Orthorhombic Sc6SiGeS4 from first principles

This crystal was built from Sc3GeS2 (Immm; itself a constructed crystal) by making a 2 + 2 superlattice of Ge and Si (001) planes ({110} on the underlying cubic axes).

The geometry is from r2SCAN (our DFT code, 500 eV cutoff) under symmetry constraints. Values from the hybrid HSE06 (our DFT code), PBEsol (our DFT code) and the machine-learned potential SevenNet-0 follow a separate relaxation.

Computing times, on virtual CPUs of a shared AMD EPYC server
Method | k-points | One run
r2SCAN (our DFT code) | 9×6×2 | 1.9 min on 2 CPUs
r2SCAN (VASP) | 9×6×2 | not given
PBEsol (our DFT code) | 9×6×2 | 65 s on 2 CPUs
TM (VASP) | 9×6×2 | not given
HSE06 (our DFT code) | 9×6×2 | 1.7 min on 12 CPUs
SevenNet-0 | n/a | under 1 s on 1 CPU
One run is the wall time to compute the 24-atom cell from scratch, at fixed geometry with those k-points, plus any analysis of its bands, orbitals and charges, which differs between methods.

The formation energy's elemental references include the S8 molecule. HSE06 tends to make a metal's bands too wide and its moments too large, so a GGA is often nearer to measurement. The density of states is a broadened average over interpolated bands, and can be 20% or more from the value at the Fermi level itself. The k-mesh alone can make changes of about 3% in the density of states, so its trend here is hardly resolved.

Formation energy (eV/atom): r2SCAN gives −1.765, HSE06 gives −1.703, PBEsol gives −1.641, SevenNet-0 gives −1.558
Volume per atom (Å³): r2SCAN gives 18.78, HSE06 gives 18.62, PBEsol gives 18.04, SevenNet-0 gives 18.91
Bulk modulus (GPa): SevenNet-0 gives 83
Density of states within 0.4 eV of E_F (states/eV per atom): r2SCAN gives 0.31, HSE06 gives 0.25, PBEsol gives 0.33

It has no band gap in r2SCAN, and the states at the Fermi level are mainly Sc d. It has none in HSE06 either.

At 0 K, SevenNet-0 finds no imaginary vibration at the zone centre.

The crystal is orthorhombic, Pmmn (No. 59, origin choice 1), with a = 3.750 Å, b = 5.311 Å, c = 22.630 Å. Its sites are S 2b (0, 1/2, 0.4587), 2b (1/2, 0, 0.0416), 2b (1/2, 0, 0.2087), 2b (0, 1/2, 0.2917); Sc 2a (0, 0, 0.6247), 2a (0, 0, 0.1253), 2a (0, 0, 0.4574), 2a (0, 0, 0.9582), 2a (0, 0, 0.2928), 2a (0, 0, 0.7916); Si 2b (1/2, 0, 0.3751); Ge 2b (0, 1/2, 0.1251).